Relaxed structures: Fm-3m CaF2(110) on Immm Sr2PdO3(001)

2 cells of CaF2(110) on 3 of Sr2PdO3(001), with [1-10] along [010]; the film is strained by +4.0% and −2.8% in the plane and −0.8% along its normal. The learned potential PET-MAD placed the film on the substrate, for up to three pairs of terminations. DFT then relaxed up to 6 Å on each side of the interface, with the rest of the substrate held and the rest of the film rigid, and the same atoms of each slab alone.

The interface (20 Ca, 40 F, 36 O, 12 Pd and 24 Sr atoms), relaxed in r2SCAN+rVV10:
132
Lattice="0 3.9924 0 -10.5551 0 0 0 0 56" pbc="T T F"
O -8.794 1.996 6.687
O -5.276 1.996 6.687
O -1.757 1.996 6.687
Sr -7.04 3.991 6.826
Sr -3.522 3.991 6.826
Sr -0.003 3.991 6.826
O -8.802 3.991 8.643
O -5.284 3.991 8.643
O -1.766 3.991 8.643
Pd -8.794 1.994 8.725
Pd -5.275 1.994 8.725
Pd -1.757 1.994 8.725
Sr -7.039 3.992 10.589
Sr -3.521 3.992 10.589
Sr -0.003 3.992 10.589
O -8.795 1.995 10.774
O -5.276 1.995 10.774
O -1.758 1.995 10.774
O -7.037 0 13.053
O -3.518 0 13.053
O 0 0 13.053
Sr -8.796 1.996 13.223
Sr -5.277 1.996 13.223
Sr -1.759 1.996 13.223
Pd -7.037 0 15.102
Pd -3.518 0 15.102
Pd 0 0 15.102
O -7.037 1.996 15.102
O -3.518 1.996 15.102
O 0 1.996 15.102
Sr -8.796 1.996 16.981
Sr -5.277 1.996 16.981
Sr -1.759 1.996 16.981
O -7.037 0 17.151
O -3.518 0 17.151
O 0 0 17.151
O -8.796 1.996 19.442
O -5.277 1.996 19.442
O -1.759 1.996 19.442
Sr -7.037 0 19.612
Sr -3.518 0 19.612
Sr 0 0 19.612
O -8.796 0 21.491
O -5.277 0 21.491
O -1.759 0 21.491
Pd -8.796 1.996 21.491
Pd -5.277 1.996 21.491
Pd -1.759 1.996 21.491
Sr -7.037 0 23.371
Sr -3.518 0 23.371
Sr 0 0 23.371
O -8.796 1.996 23.54
O -5.277 1.996 23.54
O -1.759 1.996 23.54
O -7.047 0.001 25.751
O -3.53 0.001 25.879
O -0.041 0.001 25.886
Sr -8.795 1.996 25.976
Sr -5.24 1.998 25.97
Sr -1.734 1.997 26.052
Pd -7.063 0.002 27.786
O -6.961 1.998 27.779
Pd -3.583 0.002 27.938
O -10.445 1.997 27.901
Pd -0.053 0.001 27.955
O -3.357 1.998 27.986
Sr -8.685 1.998 29.665
Sr -5.352 1.999 29.668
O -7.058 0.002 29.802
O -10.508 0.002 30.019
O -3.651 0.002 30.011
Sr -1.757 1.998 29.986
F -8.493 2 32.108
F -5.62 2 32.107
Ca -9.815 0.002 32.226
Ca -4.301 0.003 32.227
F -3.067 1.999 32.191
F -0.483 1.999 32.21
Ca -7.058 2.001 33.95
F -8.367 0.004 34.025
F -5.749 0.004 34.025
F -3.062 0.003 34.111
F -0.499 0.004 34.113
Ca -1.78 2 34.106
F -8.377 2 35.923
F -5.739 2.001 35.923
Ca -9.67 0.005 35.961
Ca -4.447 0.004 35.961
F -3.133 2 35.974
F -0.428 2.001 35.975
F -8.363 0.004 37.849
F -5.755 0.005 37.849
F -3.085 0.004 37.849
F -0.478 0.005 37.849
Ca -7.059 2.001 37.849
Ca -1.781 2.001 37.849
Ca -9.698 0.005 39.752
Ca -4.42 0.005 39.752
F -8.394 2.001 39.752
F -5.724 2 39.752
F -3.116 2.001 39.752
F -0.446 2 39.752
F -8.363 0.004 41.655
F -5.755 0.005 41.654
F -3.085 0.004 41.655
F -0.478 0.005 41.654
Ca -7.059 2.001 41.655
Ca -1.781 2.001 41.655
Ca -9.698 0.005 43.557
Ca -4.42 0.005 43.557
F -8.394 2.001 43.557
F -5.724 2 43.557
F -3.116 2.001 43.557
F -0.446 2 43.557
Ca -7.059 2.002 45.439
Ca -1.781 2.002 45.439
F -8.362 0.003 45.472
F -5.751 0.003 45.472
F -3.084 0.003 45.472
F -0.473 0.003 45.472
F -8.401 1.999 47.342
F -5.718 1.998 47.341
F -3.124 1.999 47.342
F -0.44 1.998 47.341
Ca -9.697 0.002 47.431
Ca -4.42 0.002 47.431
Ca -7.058 1.996 49.109
Ca -1.781 1.996 49.109
F -8.307 0.001 49.272
F -5.806 0.001 49.271
F -3.03 0.001 49.272
F -0.528 0.001 49.271

The strained slab of Fm-3m CaF2(110) alone (20 Ca and 40 F atoms), relaxed in r2SCAN+rVV10:
60
Lattice="0 3.9924 0 -10.5551 0 0 0 0 30.24" pbc="T T F"
F -8.443 2.004 6.573
F -5.675 2.003 6.574
F -3.165 2.004 6.574
F -0.398 2.003 6.574
Ca -9.698 0.007 6.717
Ca -4.42 0.007 6.717
Ca -7.059 2.004 8.404
Ca -1.782 2.004 8.405
F -8.358 0.008 8.491
F -5.761 0.007 8.491
F -3.08 0.008 8.492
F -0.483 0.008 8.491
Ca -9.698 0.008 10.392
Ca -4.421 0.008 10.392
F -8.394 2.004 10.361
F -5.726 2.005 10.362
F -3.116 2.004 10.362
F -0.448 2.005 10.362
F -8.364 0.008 12.267
F -5.757 0.009 12.267
F -3.087 0.008 12.267
F -0.479 0.009 12.267
Ca -7.06 2.005 12.267
Ca -1.783 2.005 12.267
Ca -9.699 0.009 14.17
Ca -4.421 0.009 14.17
F -8.395 2.006 14.169
F -5.725 2.005 14.17
F -3.118 2.006 14.169
F -0.448 2.005 14.17
F -8.364 0.008 16.072
F -5.757 0.009 16.072
F -3.087 0.008 16.072
F -0.479 0.009 16.072
Ca -7.06 2.005 16.072
Ca -1.783 2.005 16.072
Ca -9.699 0.009 17.975
Ca -4.421 0.009 17.975
F -8.395 2.006 17.974
F -5.725 2.005 17.975
F -3.118 2.006 17.974
F -0.448 2.005 17.975
F -8.364 0.008 19.89
F -5.753 0.007 19.89
F -3.086 0.008 19.89
F -0.475 0.007 19.89
Ca -7.06 2.006 19.856
Ca -1.783 2.006 19.856
Ca -9.699 0.006 21.849
Ca -4.421 0.006 21.849
F -8.403 2.003 21.76
F -5.719 2.002 21.758
F -3.125 2.003 21.76
F -0.442 2.002 21.758
Ca -7.06 2.001 23.526
Ca -1.782 2.001 23.526
F -8.309 0.005 23.69
F -5.807 0.006 23.689
F -3.031 0.005 23.69
F -0.53 0.006 23.689
